Relaxed structures from a DFT study of one K atom on free-standing monolayer 1H-MoS2 with a 21.8° tilt boundary of pentagons and heptagons, with S-S bonds

They can include metastable forms and reference structures, such as a clean host or a free molecule. Learned potentials proposed many of the starting structures, and made any amorphous part.

A slab (KMo40S80, net moment 1 μB), relaxed in r2SCAN+rVV10:
121
Lattice="16.932 0 0 0 20.971 0 0 0 17" pbc="T T F"
S 15.103 1.047 5.749
S 6.641 1.046 5.753
S 4.201 3.063 5.792
S 12.661 3.061 5.79
S 7.269 4.027 5.823
S 15.733 4.029 5.822
S 1.796 5.022 5.822
S 10.257 5.017 5.823
S 4.805 6.074 5.833
S 13.268 6.072 5.833
S 7.916 7.185 5.847
S 16.383 7.186 5.848
S 2.359 8.21 5.8
S 10.823 8.209 5.799
S 5.454 9.047 5.766
S 13.919 9.047 5.766
S 5.454 11.927 5.77
S 13.918 11.928 5.771
S 2.358 12.763 5.807
S 10.823 12.765 5.807
S 4.804 14.897 5.844
S 13.267 14.899 5.844
S 1.795 15.948 5.833
S 10.256 15.954 5.834
S 7.267 16.94 5.833
S 15.732 16.939 5.833
S 4.2 17.904 5.801
S 12.66 17.907 5.8
S 6.64 19.917 5.757
S 15.102 19.919 5.753
S 3.729 20.968 5.811
S 12.188 20.969 5.812
S 1.234 1.78 5.881
S 9.694 1.777 5.874
S 8.398 10.487 5.87
S 16.863 10.487 5.87
S 7.915 13.787 5.857
S 16.382 13.787 5.857
S 1.233 19.187 5.887
S 9.692 19.192 5.88
Mo 1.987 0 7.389
Mo 10.442 0.002 7.39
Mo 4.818 1.418 7.389
Mo 13.278 1.418 7.385
Mo 7.9 2.304 7.384
Mo 16.361 2.311 7.381
Mo 2.422 3.298 7.384
Mo 10.878 3.287 7.383
Mo 5.433 4.372 7.382
Mo 13.894 4.371 7.38
Mo 0.019 5.414 7.38
Mo 8.482 5.413 7.379
Mo 2.974 6.413 7.38
Mo 11.437 6.41 7.379
Mo 6.084 7.395 7.379
Mo 14.548 7.393 7.378
Mo 0.602 8.672 7.38
Mo 9.067 8.671 7.38
Mo 3.75 9.327 7.38
Mo 12.213 9.327 7.379
Mo 6.49 10.485 7.382
Mo 14.955 10.485 7.382
Mo 3.75 11.643 7.384
Mo 12.213 11.644 7.384
Mo 0.602 12.299 7.386
Mo 9.067 12.299 7.386
Mo 6.083 13.575 7.388
Mo 14.548 13.577 7.387
Mo 2.973 14.557 7.391
Mo 11.437 14.561 7.39
Mo 0.018 15.556 7.391
Mo 8.482 15.557 7.391
Mo 5.432 16.597 7.393
Mo 13.893 16.6 7.392
Mo 2.421 17.672 7.394
Mo 10.877 17.685 7.392
Mo 7.898 18.664 7.392
Mo 16.36 18.659 7.389
Mo 4.816 19.552 7.394
Mo 13.278 19.553 7.391
S 1.236 1.798 8.89
S 9.694 1.784 8.896
S 7.27 4.032 8.939
S 15.731 4.035 8.939
S 1.795 5.028 8.938
S 10.257 5.021 8.937
S 4.806 6.077 8.926
S 13.267 6.075 8.924
S 7.915 7.185 8.911
S 16.381 7.186 8.91
S 8.397 10.483 8.895
S 16.862 10.483 8.894
S 7.915 13.783 8.92
S 16.381 13.782 8.919
S 4.805 14.892 8.937
S 13.267 14.895 8.935
S 1.794 15.942 8.949
S 10.256 15.951 8.948
S 1.236 19.177 8.896
S 9.692 19.193 8.902
S 3.732 0.002 8.972
S 12.186 0.003 8.966
S 6.646 1.052 9.02
S 15.106 1.061 9.018
S 4.205 3.072 8.976
S 12.66 3.068 8.974
S 2.358 8.211 8.96
S 10.823 8.208 8.959
S 5.453 9.044 8.994
S 13.918 9.043 8.993
S 5.454 11.922 8.998
S 13.918 11.923 8.997
S 2.358 12.756 8.967
S 10.823 12.76 8.966
S 7.269 16.939 8.951
S 15.731 16.937 8.95
S 4.204 17.901 8.985
S 12.659 17.906 8.984
S 6.644 19.921 9.025
S 15.105 19.914 9.022
K 0.288 0.008 11.251

A slab (KMo40S80, net moment 1 μB), relaxed in r2SCAN+rVV10:
121
Lattice="16.932 0 0 0 20.971 0 0 0 17" pbc="T T F"
S 3.73 0.009 5.71
S 12.192 0.004 5.717
S 15.114 1.048 5.659
S 6.648 1.052 5.654
S 4.205 3.068 5.699
S 12.67 3.061 5.701
S 7.273 4.029 5.731
S 15.74 4.026 5.734
S 1.798 5.023 5.732
S 10.262 5.017 5.731
S 4.807 6.075 5.742
S 13.272 6.07 5.742
S 2.359 8.21 5.708
S 10.824 8.206 5.706
S 5.453 9.046 5.674
S 13.919 9.044 5.672
S 5.449 11.927 5.676
S 13.914 11.927 5.671
S 2.357 12.765 5.712
S 10.815 12.765 5.707
S 4.797 14.899 5.748
S 13.257 14.898 5.741
S 1.792 15.951 5.736
S 10.248 15.958 5.734
S 7.26 16.943 5.733
S 15.726 16.938 5.738
S 4.193 17.909 5.7
S 12.652 17.91 5.698
S 6.638 19.923 5.657
S 15.102 19.92 5.655
S 1.24 1.794 5.78
S 9.701 1.782 5.779
S 7.917 7.185 5.755
S 16.384 7.183 5.756
S 8.394 10.486 5.775
S 16.863 10.485 5.775
S 7.908 13.788 5.758
S 16.38 13.783 5.757
S 1.227 19.203 5.791
S 9.689 19.198 5.783
Mo 1.988 0.027 7.291
Mo 10.445 0.007 7.294
Mo 4.824 1.421 7.29
Mo 13.287 1.416 7.295
Mo 7.905 2.304 7.29
Mo 16.376 2.304 7.294
Mo 2.422 3.297 7.293
Mo 10.884 3.287 7.291
Mo 5.436 4.375 7.289
Mo 13.901 4.37 7.29
Mo 0.022 5.414 7.29
Mo 8.486 5.414 7.288
Mo 2.976 6.413 7.289
Mo 11.441 6.408 7.287
Mo 6.085 7.396 7.287
Mo 14.55 7.393 7.286
Mo 0.601 8.67 7.287
Mo 9.067 8.672 7.286
Mo 3.749 9.327 7.288
Mo 12.214 9.326 7.284
Mo 6.487 10.487 7.288
Mo 14.953 10.487 7.285
Mo 3.746 11.644 7.29
Mo 12.209 11.645 7.283
Mo 0.601 12.297 7.289
Mo 9.061 12.3 7.287
Mo 6.077 13.577 7.291
Mo 14.543 13.578 7.286
Mo 2.969 14.56 7.297
Mo 11.427 14.562 7.288
Mo 0.017 15.55 7.29
Mo 8.473 15.56 7.291
Mo 5.425 16.601 7.293
Mo 13.877 16.597 7.289
Mo 2.414 17.682 7.293
Mo 10.87 17.689 7.294
Mo 7.893 18.666 7.292
Mo 16.356 18.664 7.291
Mo 4.813 19.557 7.291
Mo 13.277 19.552 7.292
S 1.241 1.796 8.807
S 9.699 1.785 8.803
S 7.273 4.031 8.847
S 15.739 4.032 8.849
S 1.798 5.027 8.849
S 10.261 5.021 8.846
S 4.808 6.077 8.835
S 13.272 6.074 8.834
S 7.918 7.186 8.818
S 16.382 7.186 8.819
S 8.395 10.485 8.799
S 16.86 10.483 8.799
S 7.91 13.786 8.821
S 16.376 13.778 8.819
S 4.802 14.897 8.84
S 13.255 14.892 8.832
S 10.248 15.953 8.847
S 15.717 16.922 8.841
S 1.239 19.208 8.791
S 9.687 19.198 8.803
S 3.734 0.012 8.87
S 12.19 0.003 8.871
S 6.649 1.053 8.925
S 15.115 1.074 8.943
S 4.208 3.071 8.882
S 12.667 3.067 8.883
S 2.358 8.211 8.868
S 10.825 8.209 8.865
S 5.454 9.046 8.901
S 13.918 9.046 8.898
S 5.451 11.925 8.904
S 13.912 11.925 8.897
S 2.355 12.758 8.872
S 10.817 12.761 8.865
S 1.787 15.953 8.853
S 7.262 16.942 8.851
S 4.197 17.91 8.884
S 12.653 17.908 8.885
S 6.639 19.924 8.924
S 15.104 19.941 8.908
K 16.605 18.487 11.346

A slab (KMo40S80, net moment 1 μB), relaxed in r2SCAN+rVV10:
121
Lattice="16.932 0 0 0 20.971 0 0 0 17" pbc="T T F"
S 6.604 1.038 5.735
S 6.604 19.933 5.734
S 3.698 0 5.828
S 12.151 0 5.84
S 15.08 1.05 5.763
S 4.185 3.058 5.81
S 12.658 3.063 5.806
S 15.727 4.032 5.842
S 1.791 5.016 5.841
S 10.257 5.012 5.837
S 2.368 8.199 5.822
S 10.827 8.2 5.819
S 5.462 9.041 5.783
S 13.921 9.045 5.782
S 5.462 11.929 5.783
S 13.921 11.925 5.781
S 2.367 12.771 5.821
S 10.827 12.771 5.818
S 1.791 15.955 5.839
S 10.257 15.959 5.836
S 15.727 16.939 5.841
S 4.185 17.913 5.809
S 12.657 17.908 5.805
S 15.08 19.922 5.763
S 1.21 1.781 5.896
S 9.686 1.796 5.871
S 7.27 3.982 5.855
S 4.813 6.06 5.856
S 13.269 6.072 5.852
S 7.92 7.164 5.864
S 16.386 7.184 5.864
S 8.405 10.485 5.887
S 16.87 10.485 5.886
S 7.92 13.806 5.863
S 16.386 13.787 5.863
S 4.813 14.91 5.854
S 13.269 14.898 5.85
S 7.27 16.988 5.854
S 1.21 19.19 5.896
S 9.686 19.176 5.87
Mo 1.957 0 7.403
Mo 10.37 0 7.401
Mo 4.799 1.412 7.405
Mo 13.26 1.42 7.401
Mo 7.925 2.236 7.4
Mo 16.341 2.309 7.4
Mo 2.405 3.291 7.404
Mo 10.872 3.282 7.4
Mo 5.429 4.351 7.401
Mo 13.888 4.372 7.4
Mo 0.018 5.414 7.4
Mo 8.486 5.388 7.398
Mo 2.978 6.395 7.4
Mo 11.438 6.396 7.397
Mo 6.092 7.382 7.397
Mo 14.552 7.391 7.397
Mo 0.605 8.668 7.397
Mo 9.068 8.659 7.396
Mo 3.761 9.32 7.396
Mo 12.221 9.321 7.395
Mo 6.498 10.485 7.395
Mo 14.96 10.485 7.395
Mo 12.221 11.65 7.394
Mo 3.761 11.65 7.395
Mo 0.605 12.303 7.396
Mo 9.067 12.312 7.395
Mo 6.091 13.589 7.396
Mo 14.552 13.58 7.396
Mo 2.978 14.576 7.398
Mo 11.438 14.574 7.396
Mo 0.018 15.557 7.399
Mo 8.486 15.583 7.397
Mo 5.429 16.62 7.399
Mo 13.888 16.599 7.398
Mo 2.405 17.679 7.402
Mo 10.871 17.689 7.399
Mo 7.925 18.735 7.399
Mo 16.341 18.661 7.399
Mo 4.799 19.559 7.404
Mo 13.26 19.551 7.4
S 1.212 1.794 8.91
S 9.686 1.798 8.929
S 7.272 3.984 8.944
S 4.815 6.064 8.942
S 13.268 6.076 8.944
S 7.92 7.166 8.93
S 16.384 7.187 8.931
S 8.405 10.486 8.904
S 16.869 10.486 8.906
S 7.92 13.805 8.928
S 16.384 13.784 8.93
S 4.814 14.906 8.941
S 13.268 14.895 8.942
S 7.272 16.986 8.942
S 1.212 19.176 8.909
S 9.685 19.173 8.928
S 3.701 -0.001 8.981
S 12.148 -0.001 8.962
S 15.082 1.059 9.035
S 4.19 3.063 8.995
S 12.655 3.067 8.993
S 15.725 4.036 8.959
S 1.791 5.023 8.961
S 10.257 5.014 8.959
S 2.368 8.203 8.973
S 10.827 8.202 8.972
S 5.462 9.043 9.008
S 13.92 9.046 9.009
S 5.462 11.929 9.007
S 13.92 11.925 9.008
S 2.368 12.768 8.972
S 10.827 12.769 8.971
S 1.79 15.948 8.959
S 10.256 15.956 8.957
S 15.725 16.934 8.958
S 4.19 17.907 8.993
S 12.655 17.903 8.992
S 15.082 19.911 9.034
S 6.61 1.038 9.068
S 6.609 19.932 9.067
K 0.258 -0.001 11.266
